Relaxed crystal structures

Nb11W5 (Pm-3m), relaxed in r2SCAN:
{"group": "Pm-3m", "cell": {"a": 6.508}, "sites": [["Nb", "3c", 0, 0.5, 0.5], ["Nb", "8g", 0.2483, 0.2483, 0.2483], ["W", "1a", 0, 0, 0], ["W", "1b", 0.5, 0.5, 0.5], ["W", "3d", 0.5, 0, 0]]}
